Relaxed surfaces of WPt2 (Cmcm)

Miller indices refer to the conventional cell with roughly a = 8.3 Å, b = 4.8 Å, c = 9.1 Å. A slab's termination, or an adsorbate's site, needn't be the most stable one. Unless it was free, the lattice is the bulk crystal's, which may come from another functional.

A (001) slab (16 Pt and 8 W atoms), relaxed in r2SCAN with the first 12 atoms held:
24
Lattice="4.8017 0 0 -2.3655 4.1787 0 0 0 30.6458" pbc="T T F"
Pt 4.007 1.343 11.915
W 1.6 2.744 11.915
Pt -0.805 4.149 11.915
W 0 0 14.187
Pt 2.392 1.405 14.187
Pt 0.044 2.774 14.187
Pt 3.241 0.03 16.459
W 0.837 1.435 16.459
Pt -1.57 2.835 16.459
W 0 0 18.731
Pt 2.392 1.405 18.731
Pt 0.044 2.774 18.731
Pt 3.28 0.117 7.35
Pt -1.514 2.912 7.35
W 0.842 1.443 7.486
W 0.042 0.072 9.559
Pt 2.428 1.472 9.641
Pt 0.085 2.838 9.641
Pt 3.996 1.321 20.983
Pt -0.819 4.128 20.983
W 1.58 2.711 21.078
W 2.384 4.09 23.139
Pt 2.4 1.389 23.289
Pt 0.026 2.773 23.289

A (010) slab (40 Pt and 20 W atoms), relaxed in r2SCAN:
60
Lattice="8.2964 0 0 0 9.089 0 0 0 25.9343" pbc="T T F"
Pt 2.76 2.272 7.498
Pt 5.536 2.272 7.498
W 0 2.272 7.658
Pt 1.355 4.573 8.144
Pt 6.941 4.573 8.144
Pt 1.355 9.06 8.144
Pt 6.941 9.06 8.144
W 4.148 0.101 8.264
W 4.148 4.444 8.264
W 0 6.817 8.849
Pt 2.786 6.817 8.804
Pt 5.511 6.817 8.804
Pt 1.365 2.272 9.867
W 4.148 2.272 9.868
Pt 6.931 2.272 9.867
W 0 4.569 10.506
W 0 9.065 10.506
Pt 2.788 4.576 10.564
Pt 5.508 4.576 10.564
Pt 2.788 9.057 10.564
Pt 5.508 9.057 10.564
W 4.148 6.817 11.219
Pt 1.351 6.817 11.284
Pt 6.945 6.817 11.284
W 0 2.272 12.229
Pt 2.788 2.272 12.254
Pt 5.508 2.272 12.254
Pt 1.352 0 12.967
W 4.148 0 12.967
Pt 6.944 0 12.967
Pt 1.352 4.545 12.967
W 4.148 4.545 12.967
Pt 6.944 4.545 12.967
W 0 6.817 13.705
Pt 2.788 6.817 13.68
Pt 5.508 6.817 13.68
Pt 1.351 2.272 14.651
W 4.148 2.272 14.715
Pt 6.945 2.272 14.651
W 0 0.024 15.429
Pt 2.788 0.032 15.37
Pt 5.508 0.032 15.37
W 0 4.52 15.429
Pt 2.788 4.513 15.37
Pt 5.508 4.513 15.37
Pt 1.365 6.817 16.067
W 4.148 6.817 16.067
Pt 6.931 6.817 16.067
W 0 2.272 17.085
Pt 2.786 2.272 17.13
Pt 5.511 2.272 17.13
W 4.148 4.645 17.67
W 4.148 8.988 17.67
Pt 1.355 0.029 17.79
Pt 6.941 0.029 17.79
Pt 1.355 4.516 17.79
Pt 6.941 4.516 17.79
W 0 6.817 18.276
Pt 2.76 6.817 18.436
Pt 5.536 6.817 18.436

A (100) slab (24 Pt and 12 W atoms), relaxed in r2SCAN:
36
Lattice="4.837 0 0 0 9.089 0 0 0 25.7633" pbc="T T F"
Pt 0 0 7.418
Pt 1.674 2.272 7.436
Pt 0 4.545 7.418
Pt 3.163 6.817 7.436
W 2.418 0 8.744
W 4.08 2.272 8.718
W 2.418 4.545 8.744
W 0.757 6.817 8.718
Pt 0 0 10.126
Pt 1.661 2.272 10.131
Pt 0 4.545 10.126
Pt 3.176 6.817 10.131
Pt 2.418 0 11.525
Pt 4.073 2.272 11.519
Pt 2.418 4.545 11.525
Pt 0.764 6.817 11.519
W 0 0 12.882
W 1.659 2.272 12.882
W 0 4.545 12.882
W 3.178 6.817 12.882
Pt 2.418 0 14.239
Pt 4.073 2.272 14.244
Pt 2.418 4.545 14.239
Pt 0.764 6.817 14.244
Pt 0 0 15.638
Pt 1.661 2.272 15.633
Pt 0 4.545 15.638
Pt 3.176 6.817 15.633
W 2.418 0 17.019
W 4.08 2.272 17.045
W 2.418 4.545 17.019
W 0.757 6.817 17.045
Pt 0 0 18.346
Pt 1.674 2.272 18.327
Pt 0 4.545 18.346
Pt 3.163 6.817 18.327

A (021) slab (40 Pt and 20 W atoms), relaxed in r2SCAN with the first 24 atoms held:
60
Lattice="8.2964 0 0 4.1482 9.4053 0 0 0 25.4076" pbc="T T F"
Pt 2.789 3.148 11.026
Pt 5.507 3.148 11.026
W 8.296 3.148 11.026
Pt 2.785 0.526 12.044
Pt 5.512 0.526 12.044
W 8.296 0.525 12.047
Pt 5.507 7.54 12.195
W 8.296 7.54 12.195
Pt 11.086 7.54 12.195
W 4.148 5.149 12.342
Pt 6.933 5.148 12.345
Pt 9.66 5.148 12.345
Pt 1.359 2.526 13.363
W 4.148 2.526 13.363
Pt 6.937 2.526 13.363
Pt 5.512 9.309 14.382
W 8.296 9.308 14.384
Pt 11.081 9.309 14.382
W 4.148 6.918 14.532
Pt 6.937 6.918 14.532
Pt 9.655 6.918 14.532
Pt 2.785 4.526 14.682
Pt 5.512 4.526 14.682
W 8.296 4.527 14.679
Pt 2.766 1.697 7.433
Pt 5.531 1.697 7.433
Pt 5.514 8.726 7.516
Pt 11.079 8.726 7.516
W 8.296 1.673 7.628
Pt 6.882 6.379 7.692
Pt 9.711 6.379 7.692
W 8.296 8.825 7.683
W 4.148 6.475 7.825
Pt 6.918 3.756 8.578
Pt 9.674 3.756 8.578
W 4.148 3.602 8.661
W 4.148 1.082 9.731
Pt 1.361 1.11 9.769
Pt 6.936 1.11 9.769
W 4.148 8.065 9.785
W 8.296 5.682 9.923
Pt 6.938 8.091 9.871
Pt 9.655 8.091 9.871
Pt 2.785 5.7 10.01
Pt 5.511 5.7 10.01
Pt 2.792 1.916 15.639
Pt 5.505 1.916 15.639
W 8.296 1.981 15.747
W 8.296 6.192 16.742
W 4.148 8.625 16.7
Pt 6.942 8.635 16.765
Pt 9.651 8.635 16.765
W 4.148 3.943 16.899
Pt 2.795 6.313 16.888
Pt 5.502 6.313 16.888
Pt 6.881 3.927 17.064
Pt 9.712 3.927 17.064
W 4.148 1.299 17.766
Pt 1.367 1.225 17.878
Pt 6.93 1.225 17.878
